Relaxed point defects in HfSe2BrI (C2)

Each is one defect in a periodic cell, named by the atoms that it adds and removes. Nearby atoms may have rearranged, and its site needn't be the most stable one. Unless it was free, the lattice is the bulk crystal's, which may come from another functional.

One interstitial I atom (Br10Hf10I11Se20, charge +2, atomic moments summing to 0.7 μB), loosely relaxed in r2SCAN+rVV10:
51
Lattice="-9.411 0 6.5979 -7.9926 6.2759 -7.1078 -7.9926 -6.2759 -7.1078" pbc="T T T"
Se -16.048 -0.047 -12.329
I -13.323 0.061 -11.03
Se -18.443 -0.038 -9.551
Se -11.476 -0.013 -9.141
I -12.662 3.596 -8.954
Br -16.154 2.595 -8.833
Br -12.697 -3.628 -8.688
Se -20.365 -0.052 -8.217
Se -13.333 -0.056 -7.677
Hf -18.42 -1.795 -7.427
Hf -18.433 1.696 -7.42
Se -23.5 -0.043 -7.167
Hf -11.503 -1.919 -7.022
Hf -11.511 1.822 -7.023
Se -16.507 -0.044 -6.6
Se -9.617 -0.05 -6.492
Br -17.21 -3.664 -5.88
Br -13.739 2.671 -5.665
Br -10.233 -3.725 -5.598
Br -6.768 2.664 -5.606
I -17.288 3.629 -5.616
I -13.794 -2.706 -5.413
I -6.841 -2.665 -5.345
Se -18.439 -0.038 -5.287
I -10.278 3.674 -5.326
Se -11.338 -0.048 -4.924
Se -13.929 -0.043 -2.575
I -18.653 -2.625 -2.349
Se -6.959 -0.034 -2.333
I -15.127 3.558 -2.286
I -11.605 -2.665 -2.116
Br -18.69 2.567 -2.079
Br -15.193 -3.587 -2.034
I -8.101 3.651 -2
Br -11.646 2.612 -1.868
Se -15.855 -0.035 -1.248
Se -8.901 -0.037 -1.028
Se -1.942 -0.047 -0.888
Hf -17.446 -4.465 -0.633
Hf -17.449 4.37 -0.637
Hf -13.917 -1.763 -0.442
Hf -13.905 1.667 -0.445
Hf -6.997 -1.768 -0.188
Hf -6.982 1.678 -0.188
Se -11.994 -0.054 0.386
Se -5.052 -0.049 0.627
Br -12.688 -3.617 1.096
I -12.67 3.519 1.374
Se -13.928 -0.036 1.708
Se -6.98 -0.036 1.946
Se -9.417 -0.038 4.423

One interstitial I atom (Br10Hf10I11Se20, charge -2, atomic moments summing to 0.6 μB), loosely relaxed in r2SCAN+rVV10:
51
Lattice="-9.411 0 6.5979 -7.9926 6.2759 -7.1078 -7.9926 -6.2759 -7.1078" pbc="T T T"
Se -16.393 -0.029 -12.187
I -13.981 0.001 -11.134
Se -18.317 -0.038 -9.506
Se -11.379 -0.018 -9.378
I -12.647 3.618 -9.004
Br -16.121 2.637 -8.769
Br -12.692 -3.673 -8.741
Se -20.286 -0.05 -8.231
Se -13.534 -0.051 -7.774
Se -23.474 -0.015 -7.698
Hf -18.361 1.656 -7.352
Hf -18.36 -1.752 -7.341
Hf -11.537 -1.734 -7.258
Hf -8.184 -4.632 -7.207
Hf -11.537 1.625 -7.242
Hf -8.138 4.523 -7.23
Se -9.556 -0.055 -6.459
Se -16.4 -0.044 -6.518
Br -17.21 -3.688 -5.813
Br -10.324 -3.532 -5.677
Br -13.738 2.626 -5.729
Br -6.779 2.726 -5.627
I -17.282 3.668 -5.58
I -13.781 -2.666 -5.464
I -6.865 -2.714 -5.383
I -10.315 3.46 -5.39
Se -18.457 -0.021 -5.213
Se -11.413 -0.063 -5.05
Se -13.878 -0.045 -2.5
I -18.617 -2.662 -2.378
Se -6.912 -0.039 -2.281
I -15.114 3.368 -2.341
Br -15.117 -3.401 -2.07
Br -18.661 2.604 -2.116
I -11.545 -2.644 -2.043
I -8.119 3.564 -1.929
Br -11.621 2.612 -1.778
Se -15.83 -0.041 -1.209
Se -8.833 -0.046 -0.946
Se -2.145 -0.06 -0.581
Hf -13.917 -1.779 -0.384
Hf -13.922 1.698 -0.386
Hf -6.88 -1.751 -0.13
Hf -6.878 1.65 -0.12
Se -12.017 -0.039 0.492
Se -4.881 -0.054 0.669
Br -12.717 -3.682 1.13
I -12.745 3.637 1.383
Se -13.985 -0.024 1.766
Se -6.893 -0.046 1.991
Se -8.837 0.015 4.509

One interstitial Br atom (Br11Hf10I10Se20, charge +1), loosely relaxed in r2SCAN+rVV10:
51
Lattice="-9.411 0 6.5979 -7.9926 6.2759 -7.1078 -7.9926 -6.2759 -7.1078" pbc="T T T"
Se -15.86 -0.009 -11.963
Se -18.411 0.008 -9.674
Se -11.443 0.005 -9.375
I -12.589 3.717 -8.988
Br -12.647 -3.684 -8.727
Se -20.345 0.001 -8.355
Se -13.384 -0.006 -8.065
Hf -18.411 -1.725 -7.549
Hf -18.401 1.707 -7.523
Hf -11.478 -1.738 -7.229
Hf -11.467 1.713 -7.226
Hf -8.003 -4.424 -6.956
Se -23.515 -0.019 -6.89
Hf -7.987 4.391 -6.95
Se -16.48 -0.021 -6.731
Se -9.532 -0.015 -6.427
Br -17.14 -3.454 -5.965
Br -13.705 2.628 -5.791
Br -10.237 -3.58 -5.603
I -17.153 3.444 -5.641
I -13.769 -2.604 -5.53
Br -6.739 2.565 -5.509
Se -18.402 -0.026 -5.396
I -10.288 3.605 -5.353
I -6.765 -2.565 -5.24
Se -11.452 -0.007 -5.095
Se -13.895 -0.006 -2.581
I -18.586 -2.674 -2.305
Se -6.981 -0.019 -2.321
I -11.62 -2.629 -2.181
I -15.127 3.653 -2.223
I -8.085 3.625 -2.084
Br -18.6 2.681 -2.021
Br -15.172 -3.637 -1.941
Br -11.673 2.659 -1.945
Br -8.136 -3.598 -1.813
Se -15.863 -0.019 -1.325
Se -8.902 -0.007 -0.988
Se -1.821 -0.028 -0.579
Hf -13.925 -1.784 -0.497
Hf -13.927 1.746 -0.496
Hf -6.957 -1.755 -0.195
Hf -6.959 1.734 -0.21
Se -11.963 0.006 0.227
Se -5.072 -0.017 0.693
Br -12.687 -3.621 1.054
I -12.737 3.652 1.305
Se -13.888 -0.023 1.565
Se -7.058 0.024 1.937
Br -10.54 0.169 2.532
Se -9.35 0.031 4.66

One interstitial Br atom (Br11Hf10I10Se20, charge +3), loosely relaxed in r2SCAN+rVV10:
51
Lattice="-9.411 0 6.5979 -7.9926 6.2759 -7.1078 -7.9926 -6.2759 -7.1078" pbc="T T T"
Se -15.971 -0.047 -11.977
Se -18.471 -0.093 -9.49
Se -11.541 -0.028 -9.041
Br -16.217 2.509 -8.79
Br -12.935 3.276 -8.795
Br -12.825 -3.524 -8.706
Se -20.406 -0.084 -8.212
Se -13.401 -0.101 -7.703
Hf -18.49 -1.879 -7.4
Hf -18.489 1.682 -7.393
Hf -11.517 -2.009 -7.063
Hf -7.939 -4.574 -6.956
Hf -11.595 1.896 -7.048
Hf -7.967 4.424 -6.937
Se -23.421 -0.082 -6.642
Se -16.614 -0.111 -6.535
Se -9.662 -0.046 -6.411
Br -6.797 2.487 -5.582
Br -13.783 2.65 -5.584
I -17.364 3.64 -5.611
Br -10.214 -3.664 -5.484
I -13.856 -2.782 -5.422
I -6.807 -2.613 -5.277
Se -18.578 -0.085 -5.289
I -10.266 3.572 -5.21
Se -11.52 -0.076 -5.075
I -3.391 -0.129 -2.857
Se -14.08 -0.076 -2.739
Se -6.857 -0.12 -2.315
I -18.652 -2.748 -2.227
I -11.647 -2.746 -2.197
I -15.219 3.651 -2.247
Br -15.207 -3.796 -2
Br -11.719 2.632 -1.955
Br -18.823 2.757 -1.963
I -8.139 3.629 -1.937
Se -15.858 -0.09 -1.247
Se -8.884 -0.131 -1.115
Hf -13.952 -1.92 -0.621
Hf -13.959 1.749 -0.612
Se -1.948 -0.057 -0.474
Hf -7.009 -1.856 -0.175
Hf -7.021 1.6 -0.193
Se -12.091 -0.083 0.08
Se -5.054 -0.104 0.619
Br -12.768 -3.637 1.072
Br -9.318 2.486 1.208
Se -13.992 -0.093 1.429
I -12.804 3.5 1.362
Se -6.99 -0.106 1.931
Se -9.459 -0.083 4.738

One interstitial Br atom (Br11Hf10I10Se20, charge -1), relaxed in r2SCAN+rVV10:
51
Lattice="-9.411 0 6.5979 -7.9926 6.2759 -7.1078 -7.9926 -6.2759 -7.1078" pbc="T T T"
Se -16.053 -0.053 -12.372
Br -13.732 0.297 -10.718
Se -18.378 -0.036 -9.552
Se -11.405 -0.053 -9.068
I -12.631 3.554 -8.918
Br -16.146 2.606 -8.812
Br -12.668 -3.622 -8.651
Se -20.357 -0.045 -8.281
Se -13.338 -0.062 -7.676
Hf -18.433 -1.771 -7.42
Hf -18.433 1.674 -7.418
Se -23.525 -0.067 -7.164
Hf -11.402 -1.758 -7.032
Hf -11.419 1.638 -7.04
Se -16.51 -0.048 -6.557
Se -9.444 -0.053 -6.176
Br -17.237 -3.661 -5.878
Br -10.236 -3.766 -5.665
Br -13.731 2.647 -5.673
Br -6.799 2.653 -5.679
I -17.29 3.614 -5.626
I -13.767 -2.696 -5.424
I -6.831 -2.718 -5.419
I -10.276 3.696 -5.4
Se -18.489 -0.037 -5.286
Se -11.351 -0.028 -4.837
Se -13.9 -0.033 -2.582
I -18.6 -2.587 -2.333
Se -6.903 -0.045 -2.313
I -15.103 3.579 -2.313
Br -15.146 -3.625 -2.061
I -11.577 -2.66 -2.109
Br -18.636 2.508 -2.072
I -8.092 3.632 -1.986
Br -11.64 2.614 -1.85
Se -15.851 -0.047 -1.291
Se -2.026 -0.049 -1.055
Se -8.852 -0.043 -1.016
Hf -17.451 -4.639 -0.692
Hf -17.471 4.517 -0.702
Hf -13.939 -1.788 -0.455
Hf -13.948 1.692 -0.445
Hf -6.939 -1.787 -0.171
Hf -6.935 1.694 -0.177
Se -12.03 -0.044 0.394
Se -5.029 -0.048 0.663
Br -12.73 -3.671 1.082
I -12.789 3.633 1.357
Se -13.981 -0.046 1.688
Se -6.977 -0.03 1.959
Se -9.523 -0.032 4.215

One interstitial Br atom (Br11Hf10I10Se20, charge +2, atomic moments summing to 0.7 μB), loosely relaxed in r2SCAN+rVV10:
51
Lattice="-9.411 0 6.5979 -7.9926 6.2759 -7.1078 -7.9926 -6.2759 -7.1078" pbc="T T T"
Se -15.993 -0.059 -11.983
Se -18.47 -0.089 -9.506
Se -11.577 -0.038 -9.14
Br -16.209 2.521 -8.796
Br -12.905 3.293 -8.766
Br -12.82 -3.519 -8.669
Se -20.407 -0.084 -8.212
Se -13.451 -0.093 -7.78
Hf -18.482 -1.846 -7.395
Hf -18.479 1.653 -7.388
Hf -11.527 -1.893 -7.061
Hf -11.593 1.776 -7.062
Hf -7.965 -4.573 -6.957
Hf -7.99 4.416 -6.949
Se -23.444 -0.086 -6.651
Se -16.587 -0.106 -6.529
Se -9.635 -0.043 -6.352
Br -6.791 2.5 -5.582
Br -13.794 2.621 -5.597
I -17.362 3.641 -5.616
Br -10.238 -3.655 -5.509
I -13.856 -2.762 -5.419
I -6.801 -2.636 -5.268
Se -18.547 -0.083 -5.26
I -10.298 3.563 -5.247
Se -11.508 -0.067 -4.995
I -3.407 -0.117 -2.858
Se -14.061 -0.074 -2.732
Se -6.846 -0.116 -2.309
I -15.216 3.644 -2.253
I -11.636 -2.757 -2.186
I -18.649 -2.728 -2.222
Br -15.211 -3.795 -1.997
Br -18.805 2.714 -1.966
I -8.161 3.596 -1.954
Br -11.722 2.636 -1.942
Se -15.854 -0.09 -1.253
Se -8.868 -0.129 -1.101
Hf -13.947 -1.924 -0.618
Hf -13.954 1.75 -0.608
Se -1.96 -0.059 -0.487
Hf -6.989 -1.861 -0.169
Hf -7.008 1.618 -0.185
Se -12.091 -0.088 0.095
Se -5.045 -0.097 0.621
Br -12.762 -3.639 1.084
Br -9.312 2.497 1.213
Se -14.007 -0.088 1.426
I -12.8 3.505 1.364
Se -6.979 -0.102 1.936
Se -9.467 -0.082 4.726

Hf in place of one Se atom (Br10Hf11I10Se19, charge +2), loosely relaxed in r2SCAN+rVV10:
50
Lattice="-9.411 0 6.5979 -7.9926 6.2759 -7.1078 -7.9926 -6.2759 -7.1078" pbc="T T T"
Se -15.335 -0.035 -12.314
Se -18.431 0.258 -10.363
Hf -15.972 0.101 -9.636
Se -11.454 0.012 -9.493
Br -12.671 -3.65 -8.823
Se -19.923 -0.108 -8.562
Se -13.526 0.006 -8.29
Hf -11.477 -1.725 -7.364
Hf -11.449 1.738 -7.364
Hf -18.469 1.669 -7.241
Hf -8.008 -4.448 -7.086
Se -16.407 -0.045 -7.073
Hf -8.003 4.411 -7.115
Hf -18.482 -1.811 -7.025
Se -9.552 -0.002 -6.488
Br -13.709 2.613 -5.906
Br -17.106 -3.685 -5.811
Br -10.255 -3.537 -5.752
I -13.77 -2.57 -5.603
Br -6.822 2.534 -5.596
I -17.132 3.644 -5.638
I -10.301 3.608 -5.47
I -6.84 -2.528 -5.324
Se -11.559 0.013 -5.291
Se -18.775 0.028 -5.222
Se -13.806 0 -2.543
I -18.521 -2.623 -2.4
Se -6.884 0.019 -2.362
I -8.223 3.531 -2.228
Br -18.56 2.643 -2.141
Br -8.097 -3.544 -2.008
I -11.561 -2.666 -2.047
I -4.551 -2.547 -1.991
I -14.987 3.802 -2.048
Br -15.067 -3.833 -1.766
Br -11.599 2.632 -1.665
Se -15.784 -0.04 -1.292
Se -8.8 -0.013 -1.01
Se -1.86 -0.014 -0.751
Hf -13.871 -1.742 -0.401
Hf -13.888 1.673 -0.379
Hf -6.808 -1.703 -0.228
Hf -6.84 1.692 -0.204
Se -11.956 -0.04 0.469
Se -4.902 0.007 0.583
Br -12.752 -3.672 1.137
I -12.882 3.671 1.471
Se -13.92 -0.024 1.74
Se -6.824 -0.005 1.92
Se -9.259 -0.003 4.655

Hf in place of one Se atom (Br10Hf11I10Se19, charge +4), loosely relaxed in r2SCAN+rVV10:
50
Lattice="-9.411 0 6.5979 -7.9926 6.2759 -7.1078 -7.9926 -6.2759 -7.1078" pbc="T T T"
Se -15.646 -0.026 -12.48
Hf -18.221 0.059 -12.472
Se -18.167 0.076 -9.803
Se -11.537 -0.011 -9.396
I -12.576 3.63 -9.051
Br -12.629 -3.617 -8.739
Se -20.089 -0.021 -8.44
Se -13.485 -0.007 -8.083
Hf -18.329 -1.819 -7.393
Hf -18.316 1.807 -7.409
Hf -11.586 -1.678 -7.251
Hf -11.559 1.665 -7.27
Se -16.453 -0.009 -6.748
Se -9.593 -0.029 -6.416
Br -17.146 -3.671 -5.837
I -20.713 -2.501 -5.798
Br -13.67 2.661 -5.778
Br -6.695 2.634 -5.569
I -17.173 3.688 -5.568
Br -10.117 -3.583 -5.516
I -13.742 -2.635 -5.485
I -6.705 -2.626 -5.292
Se -18.312 0 -5.331
I -10.167 3.487 -5.288
Se -11.532 0.011 -5.093
Se -13.82 0.006 -2.551
I -18.589 -2.586 -2.333
Se -6.807 0.009 -2.273
I -11.524 -2.599 -2.123
Br -18.614 2.582 -2.091
I -14.98 3.764 -2.132
I -8.042 3.622 -2.021
Br -15.023 -3.792 -1.871
Br -11.557 2.634 -1.862
Br -8.091 -3.58 -1.751
Se -15.741 -0.019 -1.215
Se -8.781 -0.011 -1.016
Se -1.994 0.016 -0.992
Hf -17.271 -4.318 -0.622
Hf -17.33 4.251 -0.623
Hf -13.779 -1.715 -0.398
Hf -13.782 1.692 -0.408
Hf -6.874 -1.779 -0.237
Hf -6.893 1.753 -0.208
Se -11.857 -0.012 0.408
Se -4.753 -0.01 0.595
Br -12.635 -3.707 1.059
Se -13.786 0.014 1.739
Se -6.723 -0.039 1.891
Se -9.232 -0.046 4.707

Hf in place of one Se atom (Br10Hf11I10Se19, charge -2), loosely relaxed in r2SCAN+rVV10:
50
Lattice="-9.411 0 6.5979 -7.9926 6.2759 -7.1078 -7.9926 -6.2759 -7.1078" pbc="T T T"
Se -15.047 0.022 -12.79
Se -18.051 -0.066 -9.48
Se -11.628 -0.02 -9.299
I -12.656 3.617 -8.896
Br -12.685 -3.657 -8.661
Se -13.474 -0.01 -7.863
Se -20.725 0.023 -7.844
Hf -18.367 1.535 -7.551
Hf -8.406 -4.759 -7.433
Hf -18.47 -1.754 -7.44
Hf -11.526 -1.757 -7.163
Hf -11.486 1.692 -7.129
Se -16.465 -0.104 -6.41
Se -9.543 -0.06 -6.421
Br -17.245 -3.645 -5.847
Br -10.323 -3.653 -5.667
Br -6.865 2.61 -5.728
Br -13.682 2.625 -5.644
I -17.254 3.528 -5.608
I -6.903 -2.676 -5.432
I -13.785 -2.636 -5.431
I -10.195 3.589 -5.386
Se -18.53 -0.023 -5.336
Se -11.405 -0.045 -4.999
Se -13.879 -0.014 -2.598
I -18.675 -2.557 -2.398
Se -6.927 -0.052 -2.23
I -15.053 3.648 -2.192
Br -15.184 -3.512 -2.107
Br -18.694 2.522 -2.143
I -11.608 -2.641 -1.967
I -8.088 3.535 -1.921
Br -11.645 2.598 -1.803
Br -8.072 -3.61 -1.688
Se -15.899 0.01 -1.421
Se -8.866 -0.061 -0.919
Hf -17.501 4.513 -0.84
Se -2.26 -0.178 -0.565
Hf -13.972 -1.612 -0.369
Hf -13.952 1.553 -0.398
Hf -6.921 -1.747 -0.06
Hf -6.926 1.641 -0.075
Hf -14.481 -4.734 0.054
Se -12.008 -0.026 0.632
Se -4.941 -0.053 0.747
I -12.782 3.558 1.426
Br -12.749 -3.444 1.502
Se -14.037 0.036 1.808
Se -6.991 -0.023 2.058
Se -9.084 0.002 4.365

Hf in place of one Se atom (Br10Hf11I10Se19, charge -4), loosely relaxed in r2SCAN+rVV10:
50
Lattice="-9.411 0 6.5979 -7.9926 6.2759 -7.1078 -7.9926 -6.2759 -7.1078" pbc="T T T"
Se -15.517 -0.058 -12.459
Hf -18.233 0.05 -12.305
Se -18.179 0.105 -9.842
Se -11.158 0.053 -9.629
Br -12.677 -3.626 -8.817
Se -13.69 0.003 -8.024
Se -20.427 -0.031 -7.755
Hf -11.71 -1.562 -7.513
Hf -11.626 1.588 -7.54
Hf -18.437 1.59 -7.365
Hf -18.463 -1.647 -7.297
Se -16.423 -0.026 -6.71
Se -9.624 -0.023 -6.536
Br -13.703 2.734 -5.939
Br -17.193 -3.61 -5.823
Br -6.734 2.713 -5.684
I -13.758 -2.724 -5.59
I -17.166 3.584 -5.597
Br -10.148 -3.592 -5.532
I -6.759 -2.677 -5.369
I -10.195 3.443 -5.363
Se -11.572 0.007 -5.238
Se -18.269 0.009 -5.04
Se -13.67 -0.022 -2.487
I -18.575 -2.677 -2.332
Se -6.673 0.049 -2.258
Br -18.573 2.711 -2.159
I -14.88 3.52 -2.183
I -11.54 -2.713 -2.068
I -4.622 -2.582 -2.028
I -8.144 3.673 -2.01
Br -14.95 -3.548 -1.856
Br -8.145 -3.614 -1.786
Br -11.53 2.698 -1.766
Se -15.646 -0.012 -1.24
Se -9.219 -0.008 -0.993
Hf -17.282 4.535 -0.792
Hf -17.276 -4.595 -0.722
Se -1.99 -0.014 -0.731
Hf -7.053 -1.688 -0.371
Hf -13.672 -1.659 -0.269
Hf -13.642 1.614 -0.282
Hf -7.117 1.658 -0.308
Se -11.53 -0.022 0.434
Se -4.634 -0.007 0.669
Br -12.613 -3.565 1.248
I -12.688 3.593 1.532
Se -13.956 0.01 1.753
Se -6.813 -0.049 1.752
Se -8.558 0.032 4.603

Hf in place of one Se atom (Br10Hf11I10Se19, charge +3, atomic moments summing to 0.6 μB), loosely relaxed in r2SCAN+rVV10:
50
Lattice="-9.411 0 6.5979 -7.9926 6.2759 -7.1078 -7.9926 -6.2759 -7.1078" pbc="T T T"
Se -15.61 -0.035 -12.483
Se -18.226 0.054 -9.812
Se -11.511 -0.006 -9.384
I -12.568 3.657 -9.001
Br -12.614 -3.646 -8.69
Se -20.132 -0.016 -8.423
Se -13.462 -0.002 -8.079
Hf -18.333 -1.798 -7.451
Hf -18.316 1.786 -7.453
Hf -11.532 1.676 -7.257
Hf -11.566 -1.681 -7.242
Se -16.442 -0.012 -6.781
Se -9.573 -0.034 -6.406
Br -17.171 -3.635 -5.861
I -20.708 -2.503 -5.807
Br -13.671 2.645 -5.754
Br -6.686 2.667 -5.608
I -17.197 3.651 -5.587
Br -10.105 -3.577 -5.522
I -13.75 -2.609 -5.472
Hf -10.25 -6.213 -5.447
Se -18.298 -0.006 -5.361
I -6.693 -2.654 -5.309
I -10.136 3.489 -5.298
Se -11.513 0.013 -5.088
Se -13.84 0.001 -2.548
I -18.59 -2.594 -2.328
Se -6.779 0.007 -2.226
I -14.962 3.73 -2.165
I -11.521 -2.585 -2.131
Br -18.604 2.575 -2.096
I -8.031 3.605 -2.02
Br -15.01 -3.761 -1.888
Br -11.56 2.623 -1.879
Br -8.081 -3.559 -1.746
Se -15.755 -0.024 -1.205
Se -8.786 -0.007 -1.028
Se -2.015 -0.019 -0.907
Hf -17.269 -4.393 -0.655
Hf -17.325 4.329 -0.68
Hf -13.792 -1.722 -0.398
Hf -13.798 1.697 -0.41
Hf -6.877 -1.755 -0.174
Hf -6.893 1.736 -0.157
Se -11.873 -0.012 0.408
Se -4.777 -0.011 0.737
Br -12.631 -3.707 1.05
Se -13.8 0.012 1.74
Se -6.884 -0.015 1.943
Se -9.132 -0.016 4.615

Hf in place of one Se atom (Br10Hf11I10Se19, charge +1, atomic moments summing to 0.6 μB), loosely relaxed in r2SCAN+rVV10:
50
Lattice="-9.411 0 6.5979 -7.9926 6.2759 -7.1078 -7.9926 -6.2759 -7.1078" pbc="T T T"
Se -15.223 -0.028 -12.316
Se -18.468 0.007 -9.789
Se -11.332 0.006 -9.531
Hf -16.01 0.122 -9.517
Br -12.631 -3.663 -8.833
Se -13.461 -0.008 -8.358
Se -20.572 -0.051 -7.591
Hf -18.477 -1.681 -7.409
Hf -11.444 -1.729 -7.391
Hf -18.56 1.583 -7.393
Hf -11.43 1.727 -7.401
Hf -7.984 4.459 -7.057
Hf -8.011 -4.489 -7.011
Se -16.236 0.005 -6.979
Se -9.534 0.002 -6.488
Br -17.148 -3.617 -5.999
Br -13.71 2.61 -5.97
I -17.146 3.594 -5.782
Br -10.249 -3.576 -5.703
I -13.773 -2.579 -5.651
Br -6.779 2.556 -5.575
I -10.299 3.621 -5.461
I -6.851 -2.479 -5.331
Se -18.589 -0.008 -5.259
Se -11.561 0.009 -5.32
Se -13.872 0.004 -2.573
I -18.487 -2.66 -2.367
Se -6.848 0.029 -2.421
I -8.155 3.481 -2.306
Br -8.147 -3.52 -2.117
I -11.667 -2.727 -2.139
Br -18.536 2.681 -2.121
I -4.554 -2.554 -2.011
I -15.003 3.833 -2.024
Br -11.659 2.707 -1.851
Br -15.081 -3.855 -1.7
Se -15.799 -0.007 -1.245
Se -8.81 -0.031 -1.139
Se -1.878 -0.012 -0.718
Hf -13.879 -1.736 -0.409
Hf -13.861 1.699 -0.403
Hf -6.831 -1.698 -0.288
Hf -6.88 1.709 -0.264
Se -11.916 -0.032 0.353
Se -4.948 0.01 0.567
Br -12.661 -3.464 1.229
I -12.664 3.465 1.485
Se -13.821 -0.02 1.709
Se -6.913 -0.009 1.85
Se -9.281 0.002 4.68

Hf in place of one Se atom (Br10Hf11I10Se19, charge -1, atomic moments summing to 0.7 μB), loosely relaxed in r2SCAN+rVV10:
50
Lattice="-9.411 0 6.5979 -7.9926 6.2759 -7.1078 -7.9926 -6.2759 -7.1078" pbc="T T T"
Se -15.282 -0.066 -12.431
Se -18.172 -0.034 -9.478
Se -11.481 -0.04 -9.318
I -12.659 3.56 -8.988
Br -16.07 2.614 -8.803
Br -12.664 -3.677 -8.673
Se -13.411 -0.014 -7.994
Se -20.809 -0.056 -7.899
Hf -18.499 1.577 -7.531
Hf -18.511 -1.722 -7.445
Hf -11.537 -1.745 -7.182
Hf -11.461 1.7 -7.155
Hf -8.813 -4.837 -6.971
Se -16.55 -0.044 -6.453
Se -9.545 -0.099 -6.365
Br -17.248 -3.642 -5.895
Br -13.701 2.626 -5.715
Br -6.804 2.613 -5.657
I -17.279 3.556 -5.615
I -6.84 -2.774 -5.532
I -13.872 -2.553 -5.545
Br -10.496 -3.639 -5.384
I -10.197 3.553 -5.354
Se -18.573 -0.012 -5.307
Se -11.472 -0.028 -5.034
Se -13.848 0.102 -2.634
I -18.597 -2.757 -2.26
Se -6.923 -0.058 -2.308
Br -14.756 -3.33 -2.195
I -15.097 3.591 -2.248
Br -18.641 2.552 -2.06
I -11.41 -2.463 -1.998
I -8.098 3.594 -1.964
Br -11.658 2.624 -1.808
Se -15.853 0.018 -1.428
Se -8.869 -0.039 -1.008
Se -2.21 -0.338 -0.747
Hf -17.369 4.462 -0.679
Hf -13.842 -1.485 -0.464
Hf -13.918 1.623 -0.387
Hf -14.851 -5.06 -0.223
Hf -6.958 -1.775 -0.156
Hf -6.958 1.667 -0.166
Se -5.013 -0.068 0.705
Se -11.965 0.033 0.658
Br -12.852 -3.589 1.147
I -12.751 3.564 1.478
Se -14.017 0.012 1.794
Se -7.014 -0.016 1.96
Se -8.492 0.326 5.047

Hf in place of one Se atom (Br10Hf11I10Se19, charge -3, atomic moments summing to 0.6 μB), relaxed in r2SCAN+rVV10:
50
Lattice="-9.411 0 6.5979 -7.9926 6.2759 -7.1078 -7.9926 -6.2759 -7.1078" pbc="T T T"
Se -15.529 -0.059 -12.454
Hf -18.252 0.073 -12.326
Se -18.199 0.067 -9.846
Se -11.264 0.021 -9.477
I -12.594 3.666 -9.101
Br -12.635 -3.616 -8.786
Se -13.563 -0.004 -8.05
Se -20.461 -0.015 -7.81
Hf -18.489 -1.654 -7.426
Hf -11.615 -1.643 -7.383
Hf -18.477 1.625 -7.442
Hf -11.58 1.649 -7.396
Se -16.469 -0.016 -6.753
Se -9.595 -0.024 -6.436
Br -17.206 -3.573 -5.889
Br -13.717 2.704 -5.919
Br -6.727 2.729 -5.675
I -13.787 -2.684 -5.6
I -17.179 3.569 -5.626
Br -10.17 -3.556 -5.511
I -6.748 -2.691 -5.356
I -10.199 3.459 -5.324
Se -18.25 -0.008 -5.172
Se -11.565 0.002 -5.167
Se -13.715 -0.022 -2.475
I -18.556 -2.655 -2.305
Se -6.636 0.044 -2.268
I -14.905 3.488 -2.208
I -11.546 -2.664 -2.086
Br -18.592 2.664 -2.11
I -8.114 3.68 -2.059
Br -14.957 -3.526 -1.873
Br -8.151 -3.627 -1.816
Br -11.546 2.668 -1.816
Se -15.669 -0.014 -1.199
Se -9.211 -0.013 -0.993
Hf -17.267 4.539 -0.792
Hf -17.238 -4.606 -0.725
Se -1.974 -0.019 -0.736
Hf -7.064 -1.69 -0.391
Hf -13.687 -1.659 -0.264
Hf -13.666 1.624 -0.282
Hf -7.127 1.653 -0.334
Se -11.556 -0.018 0.426
Se -4.646 -0.006 0.67
Br -12.607 -3.58 1.23
I -12.677 3.618 1.496
Se -6.822 -0.049 1.737
Se -13.933 0.013 1.764
Se -8.517 0.027 4.609

Hf in place of one I atom (Br10Hf11I9Se20, charge +1), loosely relaxed in r2SCAN+rVV10:
50
Lattice="-9.411 0 6.5979 -7.9926 6.2759 -7.1078 -7.9926 -6.2759 -7.1078" pbc="T T T"
Se -16.091 -0.04 -11.818
Se -11.244 -0.021 -9.774
Se -18.416 -0.228 -9.362
Hf -15.824 -0.098 -9.133
Se -13.382 0 -8.097
Se -20.871 -0.135 -7.85
Hf -11.208 -1.605 -7.465
Hf -11.357 1.753 -7.424
Hf -18.768 1.441 -7.139
Hf -18.808 -1.685 -7.034
Se -16.547 -0.176 -6.647
Se -9.401 0.046 -6.568
Se -23.148 -0.097 -6.539
I -13.605 -2.727 -5.927
Br -13.638 2.635 -5.913
Br -10.191 -3.557 -5.799
I -17.152 3.461 -5.742
Br -6.762 2.409 -5.594
I -10.221 3.53 -5.421
I -6.813 -2.532 -5.337
Se -11.371 -0.012 -5.294
Se -18.653 -0.063 -4.76
Se -13.704 -0.108 -2.567
I -18.521 -2.871 -2.378
Se -6.973 0.005 -2.399
I -14.99 3.544 -2.164
Br -7.51 3.482 -2.161
Br -18.497 2.734 -2.084
Br -7.937 -3.716 -2.034
I -11.543 -2.91 -2.043
I -4.514 -2.518 -1.979
Br -15.052 -3.728 -1.877
Br -11.528 2.664 -1.662
Se -15.696 -0.111 -1.334
Se -8.934 -0.212 -1.109
Se -1.699 -0.088 -0.64
Hf -13.823 -1.826 -0.417
Hf -13.818 1.601 -0.404
Hf -17.173 4.47 -0.353
Hf -17.188 -4.656 -0.346
Hf -6.865 -1.806 -0.287
Hf -7.159 1.594 -0.204
Se -11.881 -0.116 0.438
Se -5.044 0.014 0.465
Br -9.206 2.603 1.181
Br -12.748 -3.608 1.315
Se -13.841 -0.12 1.71
I -12.853 3.377 1.68
Se -6.92 -0.084 1.881
Se -9.195 -0.079 4.621
